Relaxed point defects in TiV5C6 (C2/m)

Each is one defect in a periodic cell, named by the atoms that it adds and removes. Nearby atoms may have rearranged, and its site needn't be the most stable one. Unless it was free, the lattice is the bulk crystal's, which may come from another functional.

One interstitial H atom (C24HTi4V20), relaxed in r2SCAN with the lattice free:
49
Lattice="-8.5311 -0.012 9.6712 -12.7939 4.4154 14.5038 6.8151 0.0177 -19.3487" pbc="T T T"
C -0.009 0.021 -10.913
C -0.858 1.497 -8.455
V -0.005 0.016 -7.262
V -2.581 1.481 -7.268
C -1.7 0.005 -6.061
C -4.29 1.498 -6.088
V -3.473 3.013 -5.016
V -0.839 1.457 -4.903
C -0.031 0.006 -3.637
C -2.525 1.452 -3.632
C -5.12 2.939 -3.623
H -3.053 2.38 -3.274
V -4.398 1.402 -2.356
V -6.841 2.97 -2.419
C -6.008 1.483 -1.229
C -8.55 2.938 -1.241
Ti -0.019 0.009 -0.007
V -7.656 1.502 -0.018
V -10.22 2.949 0.023
Ti -7.694 4.421 -0.018
C -4.262 1.493 1.215
C -6.83 2.94 1.217
C -9.419 4.425 1.205
V -3.389 0.03 2.414
V -6.005 1.491 2.409
V -8.548 2.941 2.426
V -11.108 4.401 2.388
C -5.094 0.008 3.626
C -7.688 1.483 3.595
C -10.261 2.924 3.592
Ti -6.837 0 4.836
V -4.291 1.485 4.79
V -6.854 2.958 4.813
Ti -9.407 4.419 4.841
C -11.12 4.416 6.039
C -5.969 1.492 6.053
C -8.522 2.935 6.06
V -7.662 1.45 7.269
V -10.109 3.013 7.33
C -9.39 1.485 8.439
C -11.959 2.918 8.432
V -11.101 1.474 9.649
V -13.658 2.948 9.672
C -10.234 2.927 10.881
V -11.966 2.933 12.052
V -14.496 4.361 12.081
C -13.666 2.923 13.275
C -16.208 4.412 13.286
C -14.527 4.408 15.71
